Relaxed surfaces of Mg4Rh7As6 (Im-3m)

Miller indices refer to the conventional cell with roughly a = 8.1 Å. A slab's termination, or an adsorbate's site, needn't be the most stable one. Unless it was free, the lattice is the bulk crystal's, which may come from another functional.

A (111) slab with CH3 added as an adsorbate (As24CH3Mg16Rh28), relaxed in RPBE with the first 47 atoms held:
72
Lattice="11.6017 0 0 5.8008 10.0474 0 0 0 22.9351" pbc="T T F"
As 11.602 4.486 5.875
As 9.686 7.805 5.875
As 13.518 7.805 5.875
Mg 0 0 5.972
Mg 8.775 5.066 6.339
Mg 14.428 5.066 6.339
Mg 11.602 9.962 6.339
As 3.928 2.268 6.424
As 7.674 2.268 6.424
Rh 10.186 2.542 6.358
Rh 13.017 2.542 6.358
As 5.801 5.512 6.424
Rh 7.295 7.55 6.358
Rh 15.909 7.55 6.358
Rh 8.711 10.002 6.358
Rh 14.493 10.002 6.358
Rh 11.602 6.698 7.384
As 1.826 1.054 8.288
As 9.776 1.054 8.288
As 5.801 7.939 8.288
Rh 4.351 0.837 8.595
Rh 7.251 0.837 8.595
Rh 2.9 3.349 8.595
Mg 5.801 3.349 8.595
Rh 8.701 3.349 8.595
Mg 11.602 3.349 8.595
Rh 4.351 5.861 8.595
Rh 7.251 5.861 8.595
Mg 8.701 8.373 8.595
Mg 14.502 8.373 8.595
As 9.776 5.644 8.901
As 13.427 5.644 8.901
As 11.602 8.806 8.901
Rh 0 0 9.779
As 5.801 1.241 10.656
As 3.975 4.403 10.656
As 7.626 4.403 10.656
Mg 2.9 1.675 10.963
Mg 8.701 1.675 10.963
Rh 10.151 4.186 10.963
Rh 13.052 4.186 10.963
Mg 5.801 6.698 10.963
Rh 8.701 6.698 10.963
Mg 11.602 6.698 10.963
Rh 14.502 6.698 10.963
Rh 10.151 9.21 10.963
Rh 13.052 9.21 10.963
As 11.608 2.086 11.276
As 7.61 9.01 11.277
As 15.572 8.99 11.32
Rh 5.804 3.35 12.179
As 11.622 4.46 13.093
As 13.402 7.738 13.124
As 9.679 7.837 13.088
Rh 8.627 0.02 13.246
Rh 2.922 0.07 13.222
Mg 5.802 0.098 13.224
Rh 1.522 2.496 13.222
Rh 10.105 2.452 13.194
Mg 2.986 4.974 13.223
Rh 4.333 7.459 13.245
Rh 7.181 7.522 13.197
Mg 8.813 5.092 13.341
Mg 17.378 10.032 13.614
As 3.914 2.259 13.691
As 7.724 2.264 13.664
As 5.824 5.556 13.664
Rh 11.374 6.569 14.199
H 9.43 4.866 15.518
C 10.03 5.794 15.66
H 9.356 6.576 16.04
H 10.751 5.515 16.451

A (111) slab with CH3 added as an adsorbate (As24CH3Mg16Rh28), relaxed in RPBE with the first 35 atoms held:
72
Lattice="11.6017 0 0 5.8008 10.0474 0 0 0 22.9351" pbc="T T F"
Rh 11.602 6.698 6.373
Mg 0 0 6.843
As 3.899 2.251 6.764
As 7.703 2.251 6.764
As 5.801 5.546 6.764
Rh 2.925 0.048 7.217
Rh 8.677 0.048 7.217
Mg 5.801 0.062 7.208
Rh 1.504 2.509 7.217
Rh 10.098 2.509 7.217
Mg 2.954 4.993 7.208
Mg 8.647 4.993 7.208
Rh 4.38 7.49 7.217
Rh 7.222 7.49 7.217
As 11.602 4.502 7.312
As 9.7 7.796 7.312
As 13.504 7.796 7.312
Rh 5.801 3.349 8.288
As 11.602 2.108 9.166
As 7.626 8.993 9.166
As 15.577 8.993 9.166
Mg 2.9 1.675 9.472
Mg 8.701 1.675 9.472
Rh 10.151 4.186 9.472
Rh 13.052 4.186 9.472
Mg 5.801 6.698 9.472
Rh 8.701 6.698 9.472
Mg 11.602 6.698 9.472
Rh 14.502 6.698 9.472
Rh 10.151 9.21 9.472
Rh 13.052 9.21 9.472
As 5.801 1.241 9.779
As 3.975 4.403 9.779
As 7.626 4.403 9.779
Rh 0 0 10.656
As 9.789 5.652 11.483
As 13.414 5.66 11.486
As 11.609 8.787 11.486
Rh 4.343 0.868 11.816
Rh 7.262 0.865 11.809
Rh 2.923 3.327 11.816
Rh 8.679 3.331 11.822
Mg 11.599 3.433 11.84
Rh 4.38 5.856 11.809
Rh 7.224 5.85 11.822
Mg 8.773 8.328 11.84
Mg 14.455 8.345 11.839
As 9.767 1.038 12.149
Mg 5.801 3.349 12.057
As 5.783 7.939 12.149
As 1.813 1.047 12.151
Rh 11.579 6.685 13.065
As 7.687 2.243 14.025
As 3.916 2.261 14.024
Mg 8.772 5.064 14.045
Mg 14.436 5.056 14.017
As 5.786 5.536 14.025
Mg 11.596 9.974 14.017
Rh 10.182 2.526 14.068
Rh 13.012 2.541 14.063
Rh 15.889 7.549 14.105
Rh 7.278 7.555 14.068
Rh 8.707 9.998 14.063
Rh 14.482 9.986 14.105
Mg 17.383 10.036 14.47
As 11.584 4.473 14.56
As 9.666 7.796 14.56
As 13.442 7.761 14.648
C 13.051 7.535 16.625
H 12.989 6.466 16.866
H 12.095 8.016 16.866
H 13.867 8.006 17.184
